Relaxed point defects in Sc2CuGa8 (P4/mmm)

Each is one defect in a periodic cell, named by the atoms that it adds and removes. Nearby atoms may have rearranged, and its site needn't be the most stable one. Unless it was free, the lattice is the bulk crystal's, which may come from another functional.

One interstitial O atom (Cu8Ga64OSc16), relaxed in r2SCAN with the lattice free:
89
Lattice="-8.3759 -8.3759 -0.0347 8.3566 -0.0235 -10.5677 16.7173 -16.8031 -21.1701" pbc="T T T"
Ga 18.78 -20.98 -30.375
Ga 20.861 -18.924 -30.407
Ga 14.619 -23.089 -28.556
Ga 18.804 -18.884 -28.524
Sc 16.689 -20.928 -28.446
Sc 20.897 -16.817 -28.439
Ga 14.601 -21.021 -26.486
Ga 16.716 -18.895 -26.481
Ga 18.811 -16.818 -26.469
Ga 20.889 -14.727 -26.457
Sc 12.508 -21.016 -24.512
Ga 14.595 -18.93 -24.493
Sc 16.698 -16.826 -24.525
Ga 18.805 -14.719 -24.456
Ga 14.538 -16.863 -22.619
Ga 16.746 -14.723 -22.573
Ga 10.44 -21.018 -22.537
Ga 12.517 -18.923 -22.548
Cu 16.615 -16.909 -21.412
Cu 8.361 -20.999 -21.196
Cu 12.517 -16.817 -21.191
Ga 8.028 -23.123 -20.019
Ga 8.361 -18.878 -19.863
Ga 14.632 -16.807 -19.878
Ga 10.443 -16.782 -19.844
Ga 8.362 -14.701 -19.844
Ga 12.541 -14.712 -19.834
Ga 10.432 -12.603 -19.834
Ga 14.614 -12.554 -19.828
Ga 12.59 -10.53 -19.828
Ga 14.642 -8.407 -19.829
Ga 6.284 -14.697 -17.957
Ga 10.455 -10.505 -17.953
Ga 6.273 -18.871 -17.949
Sc 8.362 -16.782 -17.881
Ga 10.448 -14.696 -17.949
Sc 8.35 -12.604 -17.872
Sc 12.535 -12.609 -17.866
Sc 12.616 -8.435 -17.843
Ga 6.272 -16.785 -15.913
Ga 4.245 -14.694 -15.892
Ga 8.35 -14.69 -15.901
Ga 6.265 -12.61 -15.894
Ga 10.44 -12.612 -15.89
Ga 8.362 -10.528 -15.88
Ga 12.523 -10.523 -15.883
Ga 10.467 -8.385 -15.923
Sc 4.143 -16.796 -13.958
Sc 4.17 -12.594 -13.918
Sc 8.358 -12.596 -13.908
Sc 8.357 -8.407 -13.94
Ga 6.268 -14.698 -13.844
Ga 6.264 -10.5 -13.815
Ga 10.444 -10.517 -13.825
Ga 10.449 -6.315 -13.841
Ga 2.071 -16.789 -11.992
Ga 4.169 -14.699 -11.974
Ga 2.065 -12.595 -11.974
Ga 6.268 -12.602 -11.953
Ga 4.161 -10.495 -11.953
Ga 8.351 -6.317 -11.957
Ga 8.373 -10.498 -11.947
Ga 6.266 -8.39 -11.947
Cu 4.162 -12.602 -10.621
Cu 4.164 -8.383 -10.594
Cu 8.369 -8.395 -10.606
Cu 4.157 -4.227 -10.56
Cu 8.346 -4.228 -10.588
Ga 2.041 -8.717 -9.416
Ga -0.019 -10.489 -9.31
Ga 4.207 -6.321 -9.205
Ga 6.263 -4.24 -9.237
O 1.16 -7.224 -8.528
Ga -2.111 -10.495 -7.413
Sc -0.058 -8.442 -7.262
Sc 4.195 -4.188 -7.279
Ga 2.173 -6.211 -7.194
Ga 0.023 -6.274 -5.355
Ga -2.121 -8.378 -5.313
Ga 2.089 -4.119 -5.29
Ga 4.173 -2.099 -5.291
Sc -0.013 -4.221 -3.356
Sc -4.189 -8.383 -3.341
Ga -2.109 -6.296 -3.257
Ga 2.086 -2.097 -3.242
Ga -6.292 -8.351 -1.437
Ga -4.212 -6.281 -1.367
Ga -2.116 -4.204 -1.378
Ga -0.057 -2.183 -1.449

One interstitial S atom (Cu8Ga64SSc16), relaxed in r2SCAN with the lattice free:
89
Lattice="-8.4171 -8.5255 0 8.417 -0.0001 -10.4556 16.8338 -17.0515 -20.9113" pbc="T T T"
Ga 18.947 -21.519 -30.064
Ga 21.167 -19.254 -30.082
Ga 16.821 -23.494 -30.035
Ga 23.129 -17.11 -30.008
Ga 18.947 -19.172 -28.722
Ga 14.747 -23.506 -28.188
Sc 16.98 -21.391 -28.007
Sc 20.97 -17.149 -28.048
Ga 12.783 -23.429 -26.148
Ga 14.767 -21.431 -26.148
Ga 16.318 -19.189 -26.148
Ga 18.947 -18.716 -26.148
Ga 18.947 -16.255 -26.148
Sc 12.636 -21.339 -24.18
Sc 16.925 -17.149 -24.249
Ga 14.703 -19.251 -24.042
Ga 18.947 -14.87 -23.972
Ga 14.766 -17.11 -22.288
Ga 12.657 -14.968 -22.261
Ga 16.801 -15.002 -22.267
Ga 10.53 -21.287 -22.225
Ga 12.57 -19.241 -22.234
Ga 10.53 -17.14 -22.244
Ga 16.908 -10.716 -22.234
Cu 12.673 -17.098 -20.955
Cu 12.651 -12.876 -20.902
Cu 16.827 -12.876 -20.939
Ga 10.53 -16.944 -19.664
Ga 8.311 -19.254 -19.627
Ga 8.384 -15.002 -19.573
Ga 12.677 -15.002 -19.573
Ga 14.767 -12.85 -19.562
Ga 14.766 -8.584 -19.552
Ga 10.531 -14.87 -17.869
Ga 6.286 -19.25 -17.799
Ga 6.314 -14.98 -17.733
Sc 8.425 -12.814 -17.661
Sc 12.636 -12.814 -17.661
Ga 10.531 -10.719 -17.691
Sc 12.616 -8.609 -17.659
Sc 8.508 -17.148 -17.592
Ga 4.262 -19.247 -15.693
Ga 6.286 -16.985 -15.693
Ga 8.278 -14.904 -15.693
Ga 6.294 -12.905 -15.693
Ga 10.531 -12.836 -15.693
Ga 8.382 -10.722 -15.693
Ga 10.531 -8.7 -15.693
Ga 12.615 -6.542 -15.693
Sc 4.081 -12.865 -13.834
Sc 4.199 -17.134 -13.726
Ga 6.314 -14.98 -13.652
Sc 8.425 -12.814 -13.724
Ga 10.531 -10.719 -13.695
Sc 8.445 -8.609 -13.726
Ga 6.358 -10.725 -13.587
Ga 10.531 -6.57 -13.619
Ga 2.114 -12.993 -11.777
Ga 6.294 -12.849 -11.824
Ga 4.333 -10.729 -11.759
Ga 6.295 -8.584 -11.833
Ga 4.26 -6.476 -11.812
Ga 8.404 -6.442 -11.806
Cu 8.388 -8.572 -10.5
Cu 4.234 -4.35 -10.483
Cu 4.256 -8.572 -10.43
Cu 8.41 -4.35 -10.446
Cu 8.388 -0.046 -10.43
Ga 2.114 -12.762 -9.16
Ga 0.074 -10.715 -9.151
Ga 4.153 -10.715 -9.151
Ga 2.114 -8.615 -9.141
Ga 4.24 -6.442 -9.124
Ga 6.295 -4.324 -9.106
Ga -2.059 -10.725 -7.343
Ga 2.114 -6.57 -7.311
Sc 0.028 -8.609 -7.204
Sc 4.081 -4.339 -7.095
Ga -3.674 -10.663 -5.237
Ga -2.059 -8.46 -5.237
Ga 0.029 -6.542 -5.237
S 2.114 -4.129 -5.237
Sc 0.146 -4.339 -3.379
Sc -4.281 -8.623 -3.337
Ga -2.087 -6.454 -3.197
Ga 2.114 -2.12 -2.663
Ga -2.067 -4.324 -1.368
Ga -6.303 -8.418 -1.266
Ga -0.106 -2.203 -1.303
